Relaxed structures: amorphous Ta58Bi25Zn9Al8 oxide

A learned potential made each cell by melting and quenching, and DFT then relaxed it at 0 K.

A cell of the glass, with its volume free (Al3Bi8O67Ta19Zn3), relaxed in r2SCAN+rVV10:
100
Lattice="11.3817 0 0 0 11.3817 0 0 0 11.3817" pbc="T T T"
Ta 6.518 5.692 0.186
O 0.482 8.538 0.213
O 4.869 6.382 0.332
Ta 6.295 0.265 0.625
O 0.579 2.961 0.614
O 11.249 5.381 0.941
O 2.316 6.99 0.894
O 9.749 10.051 0.932
Bi 2.348 1.951 1.116
O 7.576 7.055 1.083
Ta 10.279 3.639 1.239
O 0.912 0.209 1.344
Bi 2.293 9.249 1.36
O 6.895 1.736 1.483
O 6.897 10.079 1.532
O 4.697 0.009 1.721
O 6.492 4.52 1.672
O 4.427 8.629 1.843
O 9.978 1.936 2.088
Bi 3.828 6.357 2.353
Ta 10.838 11.012 2.4
Bi 8.202 8.362 2.54
Al 6.508 3.056 2.586
O 9.481 4.686 2.639
O 2.961 4.311 2.745
Ta 5.193 9.939 2.946
O 0.328 9.59 3.191
O 9.017 11.215 3.187
O 2.172 1.773 3.303
O 2.315 7.669 3.45
O 5.109 2.708 3.516
O 7.851 2.983 3.711
O 6.389 8.503 3.712
Ta 9.213 1.656 3.939
O 11.173 0.774 4.011
O 3.673 9.974 4.02
Ta 3.439 3.184 4.194
O 7.927 6.544 4.338
O 6.244 11.152 4.333
Ta 8.975 4.902 4.486
O 10.148 3.093 4.838
Ta 1.718 8.815 4.788
Ta 1.371 1.295 5.073
O 1.503 3.239 5.214
O 10.41 5.712 5.247
O 8.487 9.22 5.448
O 1.606 10.718 5.382
O 3.276 1.388 5.507
O 8.658 0.889 5.603
Ta 6.82 7.668 5.65
O 0.256 7.971 5.565
O 3.709 4.286 5.667
Ta 7.413 10.789 5.729
O 5.337 6.67 5.805
O 8.11 4.249 6.084
O 2.973 8.54 6.194
Bi 3.861 10.655 6.226
O 6.065 9.336 6.272
O 1.884 6.039 6.434
Zn 10.104 8.775 6.438
Al 0.141 6.272 6.535
Al 2.049 4.28 6.556
O 0.435 1.479 6.804
Zn 3.66 6.676 6.765
Bi 9.972 3.123 7.077
O 10.393 10.476 7.23
O 0.24 4.477 7.296
O 7.762 7.159 7.272
O 6.913 0.21 7.385
O 10.48 7.217 7.672
Bi 7.048 4.58 8.022
O 2.605 3.567 8.11
Ta 0.112 0.125 8.199
O 2.029 10.925 8.153
O 5.016 2.572 8.449
O 4.269 5.735 8.426
O 4.663 11.218 8.379
O 9.127 4.993 8.495
O 7.595 2.515 8.609
Ta 6.165 1.123 8.869
Ta 8.945 6.953 8.852
O 10.478 1.486 9.081
Ta 4.168 4.144 9.321
O 8.802 8.871 9.46
Bi 1.032 3.596 9.58
O 1.231 5.795 9.717
Ta 3.204 11.297 9.659
O 11.273 10.378 9.811
O 7.437 6.316 9.896
Zn 8.875 1.998 10.033
O 2.116 1.322 10.188
O 5.87 4.243 10.282
O 7.414 0.556 10.358
O 10.276 7.16 10.431
O 4.948 0.758 10.592
O 2.946 3.906 10.732
Ta 10.217 9.191 10.702
O 3.057 9.858 10.765
O 9.155 3.498 11.195
Ta 0.704 6.595 11.269

A cell of the glass, with its volume free (Al2Bi9O67Ta19Zn3), relaxed in r2SCAN+rVV10:
100
Lattice="11.2181 0 0 0 11.2181 0 0 0 11.2181" pbc="T T T"
O 0.053 8.805 0.146
Bi 3.774 5.196 0.245
O 7.78 8.402 0.272
O 2.68 0.953 0.46
O 10.001 1.531 0.537
O 2.896 9.507 0.528
Ta 0.808 1.412 0.583
O 7.726 5.631 0.559
Ta 6.046 7.961 0.91
Bi 9.649 7.401 0.982
O 0.073 5.192 1.271
O 2.777 6.629 1.507
Ta 1.338 9.316 1.526
Ta 8.293 1.911 1.605
O 0.498 10.978 1.619
O 4.886 0.203 1.667
O 5.217 4.601 1.66
O 7.637 0.127 1.929
O 8.88 3.808 1.869
O 0.968 2.432 2.145
Ta 7.031 4.697 2.186
O 6.729 2.714 2.257
O 5.435 9.064 2.319
O 6.483 6.74 2.391
O 0.673 7.88 2.661
Bi 3.204 0.798 2.844
Ta 6.371 10.62 3.131
Bi 10.894 3.821 3.166
Ta 2.008 6.485 3.211
O 9.059 7.169 3.246
O 2.328 9.973 3.17
O 9.401 1.768 3.339
O 2.458 4.603 3.349
O 7.486 9.374 3.858
O 4.306 2.483 4.009
O 7.439 4.92 4.067
O 0.37 5.86 4.221
O 3.133 7.362 4.346
O 4.72 10.864 4.318
Bi 7.194 7.322 4.401
Al 10.28 6.978 4.476
Zn 3.539 9.22 4.48
O 7.219 0.609 4.586
Ta 2.951 3.458 4.82
O 1.153 2.696 4.91
Ta 8.708 1.703 5.08
O 10.672 8.405 5.418
O 9.838 3.382 5.666
O 9.107 6.305 5.734
Bi 0.584 10.436 5.804
O 7.377 2.88 5.901
O 10.007 0.752 5.982
Bi 5.342 1.099 6.063
O 3.509 4.704 6.074
Ta 7.975 4.707 6.191
O 2.744 9.654 6.271
O 3.389 2.164 6.408
O 6.397 5.618 6.619
Ta 0.181 2.562 6.741
O 8.055 8.521 6.967
O 1.159 0.939 7.103
Ta 9.882 8.03 7.22
O 1.411 3.778 7.436
O 5.133 10.637 7.408
O 11.044 9.606 7.599
O 10.918 6.522 7.663
Ta 3.572 3.535 7.84
O 4.833 7.891 7.778
O 5.375 2.756 7.927
Bi 1.8 6.437 7.908
Ta 3.69 9.396 7.891
O 8.464 4.663 7.985
Al 5.579 6.323 8.056
O 10.394 2.287 8.305
O 7.882 1.645 8.478
O 4.269 5.204 8.613
O 2.245 8.364 8.683
Zn 1.909 0.952 8.921
O 7.01 6.636 9.115
O 9.503 8.36 9.129
Bi 7.546 9.159 9.062
O 2.949 2.555 9.236
O 3.239 10.726 9.31
Ta 6.429 2.25 9.458
O 9.048 10.87 9.638
Zn 10.874 9.787 9.676
Ta 9.477 1.464 9.778
Ta 8.116 5.223 9.877
O 1.372 5.625 9.855
O 0.284 0.516 9.99
O 6.563 4.028 10.067
O 5.253 1.039 10.242
O 9.469 3.707 10.222
O 9.796 6.148 10.304
O 0.796 3.038 10.74
Ta 11.167 4.72 10.693
O 7.761 1.828 10.944
O 5.449 9.491 10.86
O 4.997 6.846 11.071
Ta 4.188 10.863 11.07

A cell of the glass, with its volume free (Al3Bi8O67Ta19Zn3), relaxed in r2SCAN+rVV10:
100
Lattice="11.3021 0 0 0 11.3021 0 0 0 11.3021" pbc="T T T"
Bi 4.94 6.378 0.217
O 2.672 9.73 0.172
O 5.015 3.221 0.275
O 10.599 4.862 0.375
O 1.044 0.7 0.786
Bi 9.986 9.759 0.763
Ta 11.288 6.566 0.888
Ta 6.868 3.022 1.092
O 7.817 9.334 1.22
Ta 2.743 0.074 1.281
O 6.579 5.003 1.525
O 3.38 5.511 1.452
O 6.611 1.256 1.611
O 4.876 8.05 1.57
Bi 10.667 2.808 1.69
O 8.608 3.237 1.841
O 4.69 10.751 1.819
O 11.012 8.223 2.015
O 3.165 1.726 2.302
O 10.063 0.739 2.471
O 0.84 5.837 2.498
O 2.489 10.262 2.806
Al 6.099 0.111 2.859
Al 7.493 8.731 2.858
Ta 4.121 9.157 2.961
Ta 2.677 5.901 3.103
O 5.565 3.393 3.177
O 7.125 7.079 3.191
O 2.747 7.763 3.161
Ta 6.306 5.41 3.392
O 6.102 9.638 3.431
O 8.985 9.403 3.606
Ta 4.1 2.359 3.758
O 2.802 4 3.894
O 4.614 5.942 3.906
O 7.553 0.335 3.991
O 9.646 6.33 3.985
Ta 9.404 0.2 4.089
Bi 10.788 8.21 4.133
O 5.044 0.775 4.192
O 7.451 4.737 4.743
O 4.067 9.245 4.96
O 10.733 10.48 5.034
O 1.851 5.874 5.176
O 9.722 1.657 5.304
O 3.203 2.239 5.491
Ta 8.937 5.664 5.57
Ta 2.409 4.094 5.841
Bi 6.205 10.627 5.978
O 0.796 3.205 6.112
O 1.172 8.732 6.156
O 1.935 10.999 6.272
O 4.323 4.24 6.43
O 10.686 6.583 6.363
O 7.813 6.906 6.394
O 9.574 4.16 6.512
Ta 3.073 9.48 6.6
Al 0.232 10.517 6.594
Ta 10.455 2.449 6.914
Ta 1.126 6.924 6.871
O 6.885 1.057 7.014
O 3.144 7.558 6.999
Zn 3.087 1.093 7.072
O 4.4 10.853 7.107
O 11.241 0.794 7.425
O 2.029 5.223 7.562
O 10.441 9.558 7.637
O 6.714 9.173 7.772
O 7.141 3.864 7.978
Ta 5.344 4.27 7.978
O 5.669 6.194 7.971
Ta 7.155 7.456 8.196
O 9.082 2.151 8.372
O 2.656 2.206 8.541
Zn 3.724 6.508 8.462
O 2.529 9.606 8.56
Ta 7.194 1.816 8.673
O 11.288 3.283 8.693
O 9.002 7.152 8.666
O 0.697 7.493 8.679
O 5.241 2.441 8.858
Zn 1.736 4.07 9.029
Ta 10.177 8.576 9.167
O 4.048 4.649 9.393
O 7.086 0.412 9.816
Bi 0.738 1.368 9.885
Bi 9.484 3.971 9.875
O 3.672 7.551 10.036
O 8.821 9.663 10.015
O 6.694 7.578 10.058
Ta 2.069 8.655 10.113
Ta 3.811 2.582 10.308
O 0.251 9.542 10.279
O 7.51 2.994 10.588
Bi 6.663 9.723 10.706
O 1.997 3.158 10.758
O 3.619 0.853 10.92
O 10.29 2.254 10.975
O 10.046 7.633 11.129
O 1.421 7.011 11.171

A cell of the glass, with its volume free (Al3Bi8O67Ta19Zn3), relaxed in r2SCAN+rVV10:
100
Lattice="11.0166 0 0 0 11.0166 0 0 0 11.0166" pbc="T T T"
Ta 8.497 1.89 0.026
Ta 3.646 0.801 0.159
O 10.345 9.471 0.241
O 3.638 9.787 0.226
O 8.032 5.946 0.417
Ta 4.013 6.605 0.373
O 5.703 7.721 0.493
O 9.317 3.474 0.634
O 1.675 0.174 0.659
O 8.63 0.259 1.254
O 6.939 1.847 1.302
Bi 1.826 9.046 1.256
Bi 5.382 3.607 1.492
O 7.958 8.509 1.518
Zn 0.388 1.315 1.629
O 10.856 5.634 1.587
Ta 6.966 6.823 1.772
O 2.946 7.088 1.884
Ta 9.56 9.51 1.91
O 4.083 1.197 1.98
O 5.188 5.971 2.065
Ta 7.155 0.45 2.671
O 10.528 8.045 2.657
O 0.951 2.622 2.831
O 7.322 4.97 2.813
O 10.912 10.736 2.76
O 5.674 10.331 2.902
O 3.631 3.941 2.995
O 2.746 9.78 3.102
Ta 0.002 6.296 3.401
O 8.474 10.35 3.575
Ta 3.964 11.011 3.615
O 7.195 7.298 3.681
O 1.562 5.262 3.845
O 6.887 1.696 3.942
Bi 3.724 6.088 3.917
Ta 2.155 3.244 4.046
O 9.583 5.427 4.042
O 3.007 1.529 4.419
Ta 7.626 5.517 4.591
Bi 10.432 0.329 4.876
O 0.152 7.341 5.076
O 5.819 5.235 5.251
O 4.378 10.481 5.381
Bi 7.447 8.925 5.461
O 0.905 2.984 5.633
O 3.329 4.261 5.595
Zn 7.24 2.357 5.687
O 1.231 10.491 5.656
O 8.174 4.083 5.781
O 2.928 7.427 5.761
O 8.426 6.968 5.967
O 5.61 7.925 5.965
Zn 1.33 8.568 6.131
O 9.551 9.825 6.204
O 5.518 2.607 6.447
Al 10.16 6.888 6.443
O 8.463 1.149 6.471
Bi 2.903 0.323 6.71
Ta 4.8 4.317 6.727
O 10.287 5.207 6.956
Ta 4.224 7.798 7.108
Ta 0.435 3.611 7.344
Al 8.712 4.325 7.522
O 2.746 9.257 7.542
O 11.012 7.881 7.644
O 7.08 10.021 7.583
O 4.48 6.042 7.702
Ta 8.774 10.878 7.774
O 9.776 2.939 7.883
O 6.858 4.499 7.936
O 1.792 4.687 8.131
O 1.276 2.134 8.407
O 4.017 3.479 8.389
O 10.674 10.971 8.486
O 4.782 8.942 8.697
Bi 5.836 1.997 9.023
O 6.901 7.139 9.024
O 8.924 9.127 9.003
O 8.958 5.053 9.247
O 2.931 0.258 9.266
O 8.153 0.885 9.403
Ta 10.648 8.565 9.399
Al 3.148 9.362 9.434
Ta 7.051 5.439 9.64
Ta 0.92 0.658 9.742
Ta 2.545 3.732 9.68
O 1.307 9.54 9.738
Bi 6.601 9.18 9.803
O 3.109 7.603 10.114
O 7.192 3.184 10.232
O 0.557 4.206 10.21
O 10.594 6.942 10.263
O 5.395 0.341 10.411
O 2.092 2.162 10.725
O 4.413 2.656 10.682
O 5.465 5.224 10.69
O 10.486 1.349 10.826
Ta 10.159 5.097 10.926
O 3.014 4.977 10.983

A cell of the glass, with its volume free (Al2Bi8O68Ta20Zn3), relaxed in r2SCAN+rVV10:
101
Lattice="11.2303 0 0 0 11.2303 0 0 0 11.2303" pbc="T T T"
O 6.818 8.157 0.102
Ta 9.165 0.449 0.199
O 10.629 10.425 0.225
O 10.148 5.199 0.404
Ta 1.019 0.207 0.541
Bi 0.073 7.101 0.525
O 10.817 1.618 0.798
O 1.461 5.34 0.758
O 5.972 10.852 0.877
Ta 11.149 3.719 0.98
O 3.785 4.053 1.087
O 6.628 5.096 1.072
O 2.127 1.618 1.208
Ta 5.509 8.859 1.178
Ta 5.657 3.655 1.6
O 8.859 7.175 1.821
O 4.669 7.277 1.755
O 8.448 0.272 1.866
O 1.502 10.255 1.874
O 4.673 1.679 2.04
O 9.518 3.421 2.069
O 7.018 2.569 2.538
O 4.225 9.907 2.514
O 0.789 3.816 2.74
Bi 6.445 0.398 2.819
O 6.768 8.954 2.78
Bi 3.464 6.056 2.952
Bi 2.867 2.398 3.079
O 4.866 4.106 3.339
Ta 8.317 8.083 3.341
O 11.212 6.653 3.504
O 2.51 7.911 3.64
Ta 2.726 9.922 3.594
Ta 8.533 3.421 3.657
O 7.315 4.956 3.727
O 9.396 9.511 3.698
Bi 10.696 11.182 3.842
O 2.28 0.531 3.955
Al 0.199 4.953 3.972
O 8.959 1.582 4.288
O 0.827 9.505 4.418
O 9.932 4.377 4.666
O 4.743 6.189 4.736
Ta 0.884 7.611 4.942
Ta 5.915 4.567 4.98
O 7.942 7.272 5.009
O 1.382 5.398 5.193
O 3.554 9.748 5.323
O 7.487 3.156 5.387
O 4.93 3.035 5.706
O 10.202 0.185 5.891
Zn 4.083 7.719 5.984
O 10.688 7.897 6.109
O 6.741 0.66 6.259
Ta 8.647 1.572 6.294
O 2.181 7.378 6.374
O 5.822 8.374 6.467
O 6.415 5.419 6.646
Zn 9.847 4.625 6.717
Ta 7.229 7.255 6.843
Al 3.075 10.546 6.806
O 9.925 2.749 6.886
O 1.414 11.018 6.926
Ta 5.484 1.845 7.099
O 4.029 0.726 7.177
Ta 1.955 5.337 7.248
O 1.767 3.51 7.254
O 3.899 5.669 7.406
O 8.859 6.095 7.457
O 0.096 5.891 7.613
O 8.461 8.502 7.734
Ta 10.966 11.014 7.726
O 8.898 0.199 7.829
O 7.533 2.455 7.764
Ta 10.193 7.457 8.006
O 3.343 9.306 8.051
O 5.299 3.362 8.368
O 10.997 9.283 8.392
Bi 7.179 10.319 8.501
Ta 5.373 5.33 8.604
O 6.365 6.947 8.674
Zn 1.344 2.457 8.818
O 0.139 0.965 9.108
O 5.974 1.012 9.127
O 2.027 5.397 9.175
Ta 7.089 2.724 9.572
O 7.115 4.597 9.588
Ta 2.798 9.15 9.812
O 3.114 2.719 9.93
O 10.133 7.233 9.897
O 4.354 5.408 10.15
O 8.193 10.569 10.32
O 2.129 10.849 10.301
O 1.68 7.839 10.371
O 8.579 2.113 10.535
O 0.82 3.403 10.554
Ta 2.677 4.421 10.665
O 4.317 9.17 10.838
Bi 4.412 1.008 11.036
O 5.851 2.627 11.14
Bi 7.976 6.334 11.08

A cell of the glass, with its volume free (Al3Bi8O67Ta19Zn3), relaxed in r2SCAN+rVV10:
100
Lattice="10.9687 0 0 0 10.9687 0 0 0 10.9687" pbc="T T T"
O 2.532 2.329 0.002
Ta 7.542 7.438 0.014
Ta 5.091 5.37 0.406
Al 1.008 9.469 0.393
Zn 10.336 1.178 0.519
O 4.855 1.095 0.663
O 6.994 5.667 0.796
O 3.871 6.928 0.754
Ta 10.723 6.518 0.898
Al 4.469 8.639 0.928
O 5.665 3.473 0.989
O 9.015 7.977 1.04
O 3.367 4.415 1.115
O 2.614 9.376 1.156
O 6.26 8.025 1.301
O 10.684 10.306 1.282
Ta 3.962 2.542 1.54
O 9.614 5.35 1.839
O 1.33 5.947 1.797
O 7.844 10.125 1.924
Bi 7.923 4.162 2.142
O 10.59 2.118 2.223
O 2.817 1.043 2.437
O 4.665 9.591 2.438
O 10.77 7.874 2.538
O 5.008 5.644 2.57
Ta 3.056 5.934 2.565
Ta 9.427 9.356 2.563
Bi 6.317 0.251 2.913
Ta 2.847 10.225 2.897
O 7.944 1.792 3.016
Zn 6.358 6.951 3.074
O 4.539 2.781 3.331
O 2.929 7.614 3.467
O 1.268 9.747 3.738
Ta 9.667 1.855 3.757
O 7.692 5.665 3.88
O 9.633 10.79 3.925
O 2.714 4.745 3.997
O 8.54 8.448 4.125
O 9.471 3.623 4.491
Bi 0.778 7.784 4.582
Al 3.816 3.574 4.731
O 5.754 7.685 4.74
O 3.724 10.271 4.754
O 6.692 10.253 4.75
Zn 4.007 8.164 5.113
O 10.881 1.423 5.391
O 2.82 2.212 5.417
Ta 8.527 5.193 5.506
Ta 7.2 8.669 5.552
O 10.407 5.699 5.681
O 8.302 1.234 5.842
Ta 3.78 0.725 5.987
O 5.522 1.317 6.029
Bi 0.647 3.827 6.013
O 10.914 9.344 6.043
Ta 9.82 10.917 6.041
O 7.383 3.794 6.143
O 4.706 4.041 6.157
O 2.509 7.735 6.185
O 7.875 6.855 6.255
O 2.406 4.947 6.722
O 8.382 9.599 6.881
Ta 7.072 2.139 7
O 5.741 8.73 7.218
O 3.138 0.02 7.553
O 9.049 5.042 7.808
O 4.402 6.267 7.838
Ta 2.353 6.57 7.753
O 10.08 0.362 7.872
Ta 4.152 4.156 7.966
O 0.586 7.136 8.01
Bi 9.36 7.219 8.075
O 5.575 2.735 8.229
O 0.262 3.712 8.166
Bi 1.035 9.536 8.16
O 7.102 0.527 8.297
O 2.823 2.806 8.431
O 8.294 2.762 8.508
Ta 4.954 8.024 8.734
O 3.028 8.178 8.742
Ta 8.58 10.404 8.956
O 2.48 5.181 9.231
O 10.097 9.204 9.183
Ta 9.564 4.114 9.409
O 7.561 8.781 9.554
O 4.92 4.5 9.732
Bi 3.511 0.504 9.841
Ta 1.508 3.541 9.79
O 5.872 6.82 9.921
O 9.02 6.22 10.119
O 1.517 10.617 10.079
Bi 6.917 2.12 10.196
O 10.852 2.514 10.163
O 4.756 9.324 10.23
O 8.689 0.533 10.468
O 0.183 4.962 10.472
O 0.618 7.876 10.823
O 8.441 3.562 10.898
